Relaxed crystal structures

LuScO3 (R3c), relaxed in PBE:
{"group": "R3c", "cell": {"a": 5.519, "c": 14.57}, "sites": [["Lu", "6a", 0, 0, 0.359], ["Sc", "6a", 0, 0, 0.1439], ["O", "18b", 0.2837, 0.9754, 0.2473]]}

Y4Sc2O9 (C2/m), relaxed in PBE:
{"group": "C2/m", "cell": {"a": 13.854, "b": 3.417, "c": 8.501, "beta": 102.42}, "sites": [["Y", "4i", 0.1348, 0.5, 0.4882], ["Y", "4i", 0.1847, 0.5, 0.13], ["Sc", "4i", 0.4699, 0.5, 0.1852], ["O", "4i", 0.1201, 0, 0.2745], ["O", "4i", 0.3301, 0.5, 0.044], ["O", "4i", 0.2864, 0.5, 0.3798], ["O", "4i", 0.4669, 0, 0.3299], ["O", "2b", 0, 0.5, 0]]}

YSc3O6 (P63/m), relaxed in PBE:
{"group": "P6_3/m", "cell": {"a": 9.718, "c": 3.201}, "sites": [["Y", "2d", "2/3", "1/3", 0.25], ["Sc", "6h", 1.003, 0.3457, 0.25], ["O", "6h", 0.1331, 0.5983, 0.25], ["O", "6h", 0.3405, 0.2107, 0.25]]}

LaSc3O6 (P63/m), relaxed in PBE:
{"group": "P6_3/m", "cell": {"a": 9.869, "c": 3.278}, "sites": [["La", "2d", "2/3", "1/3", 0.25], ["Sc", "6h", 1.0052, 0.3461, 0.25], ["O", "6h", 0.1228, 0.5952, 0.25], ["O", "6h", 0.3418, 0.2104, 0.25]]}

LuScO3 (R-3), relaxed in PBE:
{"group": "R-3", "cell": {"a": 5.51, "c": 14.688}, "sites": [["Lu", "6c", 0, 0, 0.36], ["Sc", "6c", 0, 0, 0.1465], ["O", "18f", 0.3043, 0.0146, 0.2477]]}

YSc2O4 (Cmcm), relaxed in PBE:
{"group": "Cmcm", "cell": {"a": 3.136, "b": 10.389, "c": 10.355}, "sites": [["Y", "4c", 0, 0.379, 0.25], ["Sc", "8f", 0, 0.1285, 0.069], ["O", "4c", 0, 0.0383, 0.25], ["O", "4b", 0, 0.5, 0], ["O", "8f", 0, 0.2264, 0.6149]]}

YSc3O5 (Cmcm), relaxed in PBE:
{"group": "Cmcm", "cell": {"a": 3.136, "b": 10.405, "c": 13.157}, "sites": [["Y", "4c", 0, 0.5147, 0.25], ["Sc", "4a", 0, 0, 0], ["Sc", "8f", 0, 0.2659, 0.107], ["O", "4c", 0, 0.171, 0.25], ["O", "8f", 0, 0.3644, 0.5515], ["O", "8f", 0, 0.0932, 0.6457]]}

Y2Sc3O7 (C2/m), relaxed in PBE:
{"group": "C2/m", "cell": {"a": 10.353, "b": 3.144, "c": 9.231, "beta": 105.71}, "sites": [["Y", "4i", 0.3057, 0, 0.1965], ["Sc", "4i", 0.1098, 0, 0.4216], ["Sc", "2a", 0, 0, 0], ["O", "4i", 0.3486, 0, 0.9509], ["O", "4i", 0.2613, 0, 0.6357], ["O", "4i", 0.0323, 0, 0.7848], ["O", "2d", 0, 0.5, 0.5]]}

Lu2Sc3O7 (C2/m), relaxed in PBE:
{"group": "C2/m", "cell": {"a": 10.306, "b": 3.107, "c": 9.16, "beta": 105.52}, "sites": [["Lu", "4i", 0.3046, 0, 0.1948], ["Sc", "4i", 0.1091, 0, 0.4209], ["Sc", "2a", 0, 0, 0], ["O", "4i", 0.3462, 0, 0.9496], ["O", "4i", 0.2601, 0, 0.6384], ["O", "4i", 0.0364, 0, 0.7855], ["O", "2d", 0, 0.5, 0.5]]}
